Relaxed crystal structures

Fe2Ga2S5 (P63/mmc), relaxed in r2SCAN+rVV10:
{"group": "P6_3/mmc", "cell": {"a": 3.618, "c": 30.005}, "sites": [["Fe", "4e", 0, 0, 0.2023], ["Ga", "4f", "1/3", "2/3", 0.5871], ["S", "2c", "1/3", "2/3", 0.25], ["S", "4f", "1/3", "2/3", 0.0531], ["S", "4f", "1/3", "2/3", 0.6604]]}

Sr2Fe2O5 (I4/mmm), relaxed in r2SCAN+rVV10:
{"group": "I4/mmm", "cell": {"a": 5.537, "c": 7.685}, "sites": [["Sr", "4c", 0, 0.5, 0], ["Fe", "4e", 0, 0, 0.2324], ["O", "2a", 0, 0, 0], ["O", "8f", 0.25, 0.25, 0.25]]}

Sr2Fe2O5 (Ima2), relaxed in r2SCAN+rVV10:
{"group": "Ima2", "cell": {"a": 15.417, "b": 5.66, "c": 5.506}, "sites": [["Sr", "8c", 0.1092, 0.0148, 0.499], ["Fe", "4a", 0, 0, 0.0036], ["Fe", "4b", 0.25, 0.9346, 0.9658], ["O", "8c", 0.9914, 0.2526, 0.2519], ["O", "8c", 0.1395, 0.0509, 0.0176], ["O", "4b", 0.25, 0.8552, 0.6344]]}

Ba2Fe2O5 (I4/mmm), relaxed in r2SCAN+rVV10:
{"group": "I4/mmm", "cell": {"a": 5.609, "c": 8.172}, "sites": [["Ba", "4c", 0, 0.5, 0], ["Fe", "4e", 0, 0, 0.224], ["O", "2a", 0, 0, 0], ["O", "8f", 0.25, 0.25, 0.25]]}

Ba2Fe2O5 (Pmna), relaxed in r2SCAN+rVV10:
{"group": "Pmna", "cell": {"a": 7.786, "b": 5.724, "c": 5.732}, "sites": [["Ba", "4g", 0.25, 0.7445, 0.25], ["Fe", "4h", 0, 0.2673, 0.2781], ["O", "2b", 0.5, 0, 0], ["O", "2c", 0.5, 0.5, 0], ["O", "2d", 0, 0.5, 0], ["O", "4g", 0.25, 0.2242, 0.25]]}

Fe2B2O5 (P-1), relaxed in r2SCAN+rVV10:
{"group": "P-1", "cell": {"a": 3.222, "b": 6.123, "c": 9.29, "alpha": 104.13, "beta": 89.99, "gamma": 91.73}, "sites": [["Fe", "2i", 0.7347, 0.2082, 0.3617], ["Fe", "2i", 0.2385, 0.3613, 0.0995], ["B", "2i", 0.696, 0.6788, 0.3545], ["B", "2i", 0.3347, 0.8744, 0.1684], ["O", "2i", 0.2565, 0.6886, 0.0567], ["O", "2i", 0.2121, 0.0865, 0.1778], ["O", "2i", 0.7396, 0.4724, 0.2602], ["O", "2i", 0.5596, 0.8584, 0.2969], ["O", "2i", 0.7709, 0.7265, 0.5016]]}

Ba2Fe2O5 (C2/c), relaxed in r2SCAN+rVV10:
{"group": "C2/c", "cell": {"a": 9.76, "b": 5.741, "c": 9.705, "beta": 109.66}, "sites": [["Ba", "4c", 0.25, 0.25, 0], ["Ba", "4e", 0, 0.2543, 0.25], ["Fe", "8f", 0.1406, 0.7106, 0.1402], ["O", "8f", 0.2678, 0.4996, 0.2669], ["O", "4b", 0, 0.5, 0], ["O", "4d", 0.25, 0.75, 0], ["O", "4e", 0, 0.7573, 0.25]]}

Sr2Fe2O5 (C2/c), relaxed in r2SCAN+rVV10:
{"group": "C2/c", "cell": {"a": 9.619, "b": 5.496, "c": 9.614, "beta": 113.8}, "sites": [["Sr", "4c", 0.25, 0.25, 0], ["Sr", "4e", 0, 0.2695, 0.25], ["Fe", "8f", 0.1399, 0.7267, 0.1392], ["O", "8f", 0.291, 0.5472, 0.2897], ["O", "4b", 0, 0.5, 0], ["O", "4d", 0.25, 0.75, 0], ["O", "4e", 0, 0.7597, 0.25]]}

Ca2Fe2O5 (Ima2), relaxed in r2SCAN+rVV10:
{"group": "Ima2", "cell": {"a": 14.624, "b": 5.583, "c": 5.384}, "sites": [["Ca", "8c", 0.1073, 0.0249, 0.488], ["Fe", "4a", 0, 0, 0.0005], ["Fe", "4b", 0.25, 0.933, 0.9514], ["O", "8c", 0.9842, 0.2547, 0.2488], ["O", "8c", 0.1403, 0.0725, 0.0307], ["O", "4b", 0.25, 0.8754, 0.6027]]}

Mg2Fe2O5 (Cmcm), relaxed in r2SCAN+rVV10:
{"group": "Cmcm", "cell": {"a": 2.862, "b": 9.657, "c": 12.551}, "sites": [["Mg", "4a", 0, 0, 0], ["Mg", "4c", 0, 0.5085, 0.25], ["Fe", "8f", 0, 0.2608, 0.1162], ["O", "4c", 0, 0.1634, 0.25], ["O", "8f", 0, 0.3578, 0.5467], ["O", "8f", 0, 0.0977, 0.6447]]}
